Relaxed structures: F-43m BP(111)B on P63mc InN(11-20)

8 cells of BP(111)B on 2 of InN(11-20), with [10-1] along [1-100]; the film is strained by +3.2% and −4.2% in the plane and +0.2% along its normal. The learned potential PET-MAD placed the film on the substrate, for up to three pairs of terminations. DFT then relaxed up to 6 Å on each side of the interface, with the rest of the substrate held and the rest of the film rigid, and the same atoms of each slab alone.

The strained slab of F-43m BP(111)B alone (72 B and 72 P atoms), relaxed in r2SCAN+rVV10:
144
Lattice="0 6.1322 0 -11.4461 0 0 0 0 35.84" pbc="T T F"
B -7.077 4.676 6.913
B -1.354 4.676 6.913
P -10.879 1.608 7.457
P -5.155 1.608 7.457
P -8.025 0.031 7.701
P -2.302 0.031 7.701
P -8.025 3.187 7.701
P -2.302 3.188 7.7
P -11.027 4.674 7.736
P -5.304 4.674 7.736
B -9.991 0.087 8.276
B -4.268 0.087 8.276
B -6.989 1.609 8.264
B -1.266 1.609 8.264
B -9.991 3.129 8.275
B -4.268 3.129 8.276
B -7.104 4.675 8.643
B -1.381 4.675 8.643
P -9.934 0.071 10.286
P -4.211 0.071 10.285
P -7.067 1.608 10.276
P -1.345 1.608 10.276
P -9.934 3.145 10.285
P -4.211 3.145 10.285
P -7.081 4.674 10.481
P -1.358 4.674 10.481
B -6.081 0.097 10.994
B -0.358 0.097 10.994
B -8.952 1.608 10.954
B -3.229 1.608 10.954
B -6.081 3.12 10.994
B -0.358 3.119 10.994
B -8.981 4.674 11.006
B -3.258 4.674 11.006
P -6.087 0.075 12.949
P -0.363 0.075 12.949
P -8.948 1.608 12.949
P -3.225 1.608 12.949
P -6.087 3.141 12.949
P -0.363 3.141 12.949
P -8.948 4.674 12.949
P -3.225 4.674 12.949
B -7.971 0.075 13.609
B -2.248 0.075 13.609
B -10.832 1.609 13.609
B -5.109 1.609 13.609
B -7.971 3.142 13.609
B -2.248 3.142 13.609
B -10.832 4.675 13.609
B -5.109 4.675 13.609
P -7.994 0.075 15.569
P -2.271 0.075 15.569
P -10.856 1.608 15.569
P -5.133 1.608 15.569
P -7.994 3.141 15.569
P -2.271 3.141 15.569
P -10.856 4.674 15.569
P -5.133 4.674 15.569
B -9.878 0.075 16.228
B -4.155 0.075 16.228
B -7.017 1.609 16.228
B -1.294 1.609 16.228
B -9.878 3.142 16.228
B -4.155 3.142 16.228
B -7.017 4.675 16.228
B -1.294 4.675 16.228
P -9.902 0.075 18.189
P -4.179 0.075 18.189
P -7.04 1.608 18.189
P -1.317 1.608 18.189
P -9.902 3.141 18.189
P -4.179 3.141 18.189
P -7.04 4.674 18.189
P -1.317 4.674 18.189
B -6.063 0.075 18.848
B -0.34 0.075 18.848
B -8.924 1.609 18.848
B -3.201 1.609 18.848
B -6.063 3.142 18.848
B -0.34 3.142 18.848
B -8.924 4.675 18.848
B -3.201 4.675 18.848
P -6.087 0.075 20.808
P -0.363 0.075 20.808
P -8.948 1.608 20.808
P -3.225 1.608 20.808
P -6.087 3.141 20.808
P -0.363 3.141 20.808
P -8.948 4.674 20.808
P -3.225 4.674 20.808
B -7.971 0.075 21.468
B -2.248 0.075 21.468
B -10.832 1.609 21.468
B -5.109 1.609 21.468
B -7.971 3.142 21.468
B -2.248 3.142 21.468
B -10.832 4.675 21.468
B -5.109 4.675 21.468
P -7.994 0.075 23.428
P -2.271 0.075 23.428
P -10.856 1.608 23.428
P -5.133 1.608 23.428
P -7.994 3.141 23.428
P -2.271 3.141 23.428
P -10.856 4.674 23.428
P -5.133 4.674 23.428
B -9.878 0.075 24.087
B -4.155 0.075 24.087
B -7.017 1.609 24.087
B -1.294 1.609 24.087
B -9.878 3.142 24.087
B -4.155 3.142 24.087
B -7.017 4.675 24.087
B -1.294 4.675 24.087
P -9.876 0.088 26.046
P -4.152 0.068 26.045
P -1.288 1.61 26.033
P -9.874 3.134 26.045
P -4.153 3.154 26.046
P -7.011 4.676 26.033
P -7.005 1.61 26.061
P -1.282 4.676 26.061
B -6.024 0.064 26.703
B -0.302 0.091 26.704
B -8.889 1.61 26.715
B -3.172 1.612 26.65
B -0.301 3.13 26.703
B -6.025 3.157 26.704
B -8.895 4.678 26.65
B -3.166 4.676 26.715
P -0.301 0.185 28.728
P -3.176 1.615 28.687
P -0.297 3.04 28.729
P -6.024 3.251 28.728
P -8.899 4.681 28.687
P -6.02 6.106 28.729
P -8.955 1.614 28.785
P -3.232 4.68 28.785
B -2.167 0.042 28.923
B -7.888 0.121 28.921
B -5.103 1.614 28.942
B -7.89 3.108 28.923
B -2.165 3.187 28.921
B -10.826 4.68 28.942

The interface (72 B, 52 In, 52 N and 72 P atoms), relaxed in r2SCAN+rVV10:
248
Lattice="0 6.1322 0 -11.4461 0 0 0 0 60.48" pbc="T T F"
N -10.735 1.997 7.11
N -5.012 1.997 7.11
N -7.873 4.13 7.113
N -2.15 4.13 7.113
In -8.709 2.245 7.359
In -2.986 2.245 7.359
In -5.847 3.882 7.362
In -0.124 3.882 7.362
In -11.436 0.993 8.862
N -7.876 1.031 8.907
In -5.713 0.993 8.862
N -2.153 1.031 8.907
N -10.738 5.1 8.908
In -8.574 5.137 8.865
N -5.014 5.1 8.908
In -2.851 5.137 8.865
N -10.751 2.032 10.664
N -5.028 2.032 10.664
In -8.581 2.053 10.701
In -2.858 2.053 10.701
In -11.443 4.077 10.702
N -7.89 4.099 10.664
In -5.72 4.077 10.702
N -2.167 4.099 10.664
In -11.435 1.022 12.443
N -7.88 1.022 12.443
In -5.713 1.022 12.443
N -2.157 1.022 12.443
N -10.741 5.11 12.443
In -8.574 5.11 12.443
N -5.018 5.11 12.443
In -2.851 5.11 12.443
N -10.741 2.044 14.213
In -8.574 2.044 14.213
N -5.018 2.044 14.213
In -2.851 2.044 14.213
In -11.435 4.088 14.213
N -7.88 4.088 14.213
In -5.713 4.088 14.213
N -2.157 4.088 14.213
In -11.435 1.022 15.983
N -7.88 1.022 15.983
In -5.713 1.022 15.983
N -2.157 1.022 15.983
N -10.741 5.11 15.983
In -8.574 5.11 15.983
N -5.018 5.11 15.983
In -2.851 5.11 15.983
N -10.741 2.044 17.754
In -8.574 2.044 17.754
N -5.018 2.044 17.754
In -2.851 2.044 17.754
In -11.435 4.088 17.754
N -7.88 4.088 17.754
In -5.713 4.088 17.754
N -2.157 4.088 17.754
In -11.435 1.022 19.524
N -7.88 1.022 19.524
In -5.713 1.022 19.524
N -2.157 1.022 19.524
N -10.741 5.11 19.524
In -8.574 5.11 19.524
N -5.018 5.11 19.524
In -2.851 5.11 19.524
N -10.741 2.044 21.294
In -8.574 2.044 21.294
N -5.018 2.044 21.294
In -2.851 2.044 21.294
In -11.435 4.088 21.294
N -7.88 4.088 21.294
In -5.713 4.088 21.294
N -2.157 4.088 21.294
In -11.435 1.022 23.064
N -7.88 1.022 23.064
In -5.713 1.022 23.064
N -2.157 1.022 23.064
N -10.741 5.11 23.064
In -8.574 5.11 23.064
N -5.018 5.11 23.064
In -2.851 5.11 23.064
N -10.73 2.063 24.78
In -8.576 2.061 24.777
In -2.91 2.057 24.759
In -11.439 4.08 24.796
N -5.064 2.095 24.897
N -7.884 4.103 24.894
N -2.173 4.08 24.894
In -5.724 4.157 24.882
N -7.863 0.991 26.514
N -2.185 0.96 26.461
In -0.021 1.033 26.519
N -10.727 5.155 26.513
In -2.904 5.092 26.636
In -5.748 1.156 26.717
In -8.571 5.106 26.664
N -5.046 5.232 26.682
In -8.807 2.007 28.102
In -2.851 1.95 28.16
N -10.869 2.1 28.217
In -11.414 4.083 28.219
N -5.016 2.301 28.54
N -7.848 3.998 28.528
N -2.184 3.995 28.547
In -5.543 4.601 28.685
P -8.015 0.955 30.225
P -5.17 2.279 30.241
P -8.028 3.929 30.208
P -10.991 5.524 30.236
P -2.343 0.869 30.345
P -2.379 4.042 30.251
B -4.229 3.894 30.871
B -7.042 2.425 30.974
B -1.349 5.494 31.02
B -4.074 1.021 31.11
B -1.802 2.474 31.127
B -9.578 0.332 31.16
B -9.612 4.518 31.163
B -7.886 5.49 31.2
P -7.091 2.454 32.94
P -4.276 4.004 32.889
P -9.956 0.877 32.993
P -4.247 0.913 32.993
P -1.415 2.463 32.986
P -9.942 3.997 33.003
P -7.186 5.516 33.016
P -1.393 5.507 32.97
B -6.145 0.912 33.618
B -0.415 0.915 33.614
B -8.981 2.438 33.609
B -6.145 3.994 33.608
B -0.404 3.983 33.625
B -3.273 5.506 33.629
B -3.304 2.475 33.659
B -9.014 5.509 33.754
P -6.135 0.917 35.606
P -0.412 0.917 35.606
P -8.997 2.45 35.606
P -3.274 2.45 35.606
P -6.135 3.984 35.606
P -0.412 3.984 35.606
P -8.997 5.517 35.606
P -3.274 5.517 35.606
B -8.019 0.918 36.265
B -2.296 0.918 36.265
B -10.881 2.451 36.265
B -5.158 2.451 36.265
B -8.019 3.984 36.265
B -2.296 3.984 36.265
B -10.881 5.517 36.265
B -5.158 5.517 36.265
P -8.043 0.917 38.226
P -2.32 0.917 38.226
P -10.905 2.45 38.226
P -5.181 2.45 38.226
P -8.043 3.984 38.226
P -2.32 3.984 38.226
P -10.905 5.517 38.226
P -5.181 5.517 38.226
B -9.927 0.918 38.885
B -4.204 0.918 38.885
B -7.066 2.451 38.885
B -1.342 2.451 38.885
B -9.927 3.984 38.885
B -4.204 3.984 38.885
B -7.066 5.517 38.885
B -1.342 5.517 38.885
P -9.951 0.917 40.845
P -4.228 0.917 40.845
P -7.089 2.45 40.845
P -1.366 2.45 40.845
P -9.951 3.984 40.845
P -4.228 3.984 40.845
P -7.089 5.517 40.845
P -1.366 5.517 40.845
B -6.112 0.918 41.505
B -0.389 0.918 41.505
B -8.973 2.451 41.505
B -3.25 2.451 41.505
B -6.112 3.984 41.505
B -0.389 3.984 41.505
B -8.973 5.517 41.505
B -3.25 5.517 41.505
P -6.135 0.917 43.465
P -0.412 0.917 43.465
P -8.997 2.45 43.465
P -3.274 2.45 43.465
P -6.135 3.984 43.465
P -0.412 3.984 43.465
P -8.997 5.517 43.465
P -3.274 5.517 43.465
B -8.019 0.918 44.124
B -2.296 0.918 44.124
B -10.881 2.451 44.124
B -5.158 2.451 44.124
B -8.019 3.984 44.124
B -2.296 3.984 44.124
B -10.881 5.517 44.124
B -5.158 5.517 44.124
P -8.043 0.917 46.084
P -2.32 0.917 46.084
P -10.905 2.45 46.084
P -5.181 2.45 46.084
P -8.043 3.984 46.084
P -2.32 3.984 46.084
P -10.905 5.517 46.084
P -5.181 5.517 46.084
B -9.927 0.918 46.744
B -4.204 0.918 46.744
B -7.066 2.451 46.744
B -1.342 2.451 46.744
B -9.927 3.984 46.744
B -4.204 3.984 46.744
B -7.066 5.517 46.744
B -1.342 5.517 46.744
P -9.94 0.919 48.716
P -4.193 0.92 48.679
P -1.324 2.434 48.71
P -7.048 2.472 48.711
P -9.916 3.986 48.679
P -4.217 3.985 48.716
P -7.047 5.5 48.71
P -1.325 5.538 48.711
B -6.079 0.921 49.299
B -8.93 2.448 49.303
B -3.205 2.458 49.303
B -0.356 3.987 49.299
B -8.928 5.524 49.303
B -3.207 5.514 49.303
B -0.359 0.92 49.5
B -6.082 3.986 49.5
P -6.055 0.922 51.252
P -3.217 2.446 51.258
P -8.943 2.463 51.258
P -0.332 3.988 51.252
P -8.94 5.512 51.258
P -3.22 5.529 51.258
B -7.94 0.921 51.561
B -2.217 3.987 51.561
P -0.342 0.923 51.72
P -6.065 3.989 51.72
B -5.004 2.332 52.034
B -10.728 2.579 52.036
B -10.727 5.399 52.034
B -5.005 5.646 52.036
B -2.404 0.92 52.056
B -8.127 3.986 52.056
P -4.165 0.924 53.407
P -9.888 3.99 53.407

The strained slab of F-43m BP(111)B alone (72 B and 72 P atoms), relaxed in r2SCAN+rVV10:
144
Lattice="0 6.1322 0 -11.4461 0 0 0 0 38.4" pbc="T T F"
P -2.344 0.838 7.66
P -8.068 0.988 7.657
P -5.294 2.447 7.674
P -8.068 3.904 7.657
P -2.344 4.055 7.66
P -11.017 5.512 7.67
B -9.744 0.556 8.468
B -4.02 1.271 8.471
B -7.108 2.446 8.507
B -1.895 2.446 8.483
B -4.02 3.623 8.471
B -9.744 4.336 8.468
B -7.618 5.512 8.481
B -1.383 5.513 8.508
P -9.974 0.934 10.367
P -4.253 0.892 10.369
P -7.105 2.446 10.403
P -1.378 2.446 10.365
P -9.976 3.96 10.367
P -4.255 4.001 10.369
P -7.101 5.513 10.363
P -1.379 5.513 10.405
B -6.129 0.912 11.031
B -0.404 0.916 11.031
B -8.98 2.447 11.039
B -3.276 2.447 11.022
B -6.131 3.981 11.031
B -0.405 3.977 11.031
B -8.997 5.512 11.023
B -3.255 5.512 11.038
P -6.122 0.913 12.992
P -0.398 0.913 12.992
P -8.983 2.446 12.992
P -3.26 2.446 12.992
P -6.122 3.979 12.992
P -0.398 3.979 12.992
P -8.983 5.513 12.992
P -3.26 5.513 12.992
B -8.005 0.914 13.652
B -2.283 0.914 13.652
B -10.867 2.447 13.652
B -5.144 2.447 13.652
B -8.005 3.98 13.652
B -2.283 3.98 13.652
B -10.867 5.513 13.652
B -5.144 5.513 13.652
P -8.029 0.913 15.612
P -2.306 0.913 15.612
P -10.891 2.446 15.612
P -5.168 2.446 15.612
P -8.029 3.979 15.612
P -2.306 3.979 15.612
P -10.891 5.513 15.612
P -5.168 5.513 15.612
B -9.913 0.914 16.271
B -4.19 0.914 16.271
B -7.052 2.447 16.271
B -1.329 2.447 16.271
B -9.913 3.98 16.271
B -4.19 3.98 16.271
B -7.052 5.513 16.271
B -1.329 5.513 16.271
P -9.937 0.913 18.232
P -4.214 0.913 18.232
P -7.075 2.446 18.232
P -1.352 2.446 18.232
P -9.937 3.979 18.232
P -4.214 3.979 18.232
P -7.075 5.513 18.232
P -1.352 5.513 18.232
B -6.098 0.914 18.891
B -0.375 0.914 18.891
B -8.959 2.447 18.891
B -3.236 2.447 18.891
B -6.098 3.98 18.891
B -0.375 3.98 18.891
B -8.959 5.513 18.891
B -3.236 5.513 18.891
P -6.122 0.913 20.851
P -0.398 0.913 20.851
P -8.983 2.446 20.851
P -3.26 2.446 20.851
P -6.122 3.979 20.851
P -0.398 3.979 20.851
P -8.983 5.513 20.851
P -3.26 5.513 20.851
B -8.005 0.914 21.511
B -2.283 0.914 21.511
B -10.867 2.447 21.511
B -5.144 2.447 21.511
B -8.005 3.98 21.511
B -2.283 3.98 21.511
B -10.867 5.513 21.511
B -5.144 5.513 21.511
P -8.029 0.913 23.471
P -2.306 0.913 23.471
P -10.891 2.446 23.471
P -5.168 2.446 23.471
P -8.029 3.979 23.471
P -2.306 3.979 23.471
P -10.891 5.513 23.471
P -5.168 5.513 23.471
B -9.913 0.914 24.13
B -4.19 0.914 24.13
B -7.052 2.447 24.13
B -1.329 2.447 24.13
B -9.913 3.98 24.13
B -4.19 3.98 24.13
B -7.052 5.513 24.13
B -1.329 5.513 24.13
P -9.926 0.915 26.103
P -4.179 0.916 26.065
P -1.31 2.43 26.097
P -7.034 2.467 26.097
P -9.902 3.982 26.065
P -4.203 3.981 26.103
P -7.033 5.496 26.097
P -1.311 5.534 26.097
B -6.066 0.917 26.686
B -8.916 2.444 26.689
B -3.191 2.454 26.689
B -0.342 3.983 26.686
B -8.915 5.52 26.689
B -3.193 5.51 26.689
B -0.345 0.916 26.886
B -6.068 3.982 26.886
P -6.042 0.917 28.638
P -3.203 2.442 28.645
P -8.929 2.459 28.644
P -0.318 3.984 28.638
P -8.926 5.508 28.645
P -3.206 5.525 28.644
B -7.926 0.917 28.947
B -2.203 3.983 28.947
P -0.328 0.918 29.106
P -6.051 3.985 29.106
B -2.39 0.916 29.442
B -4.99 2.328 29.42
B -10.714 2.575 29.423
B -8.114 3.982 29.442
B -10.713 5.394 29.42
B -4.991 5.641 29.423
P -4.151 0.92 30.794
P -9.874 3.986 30.794
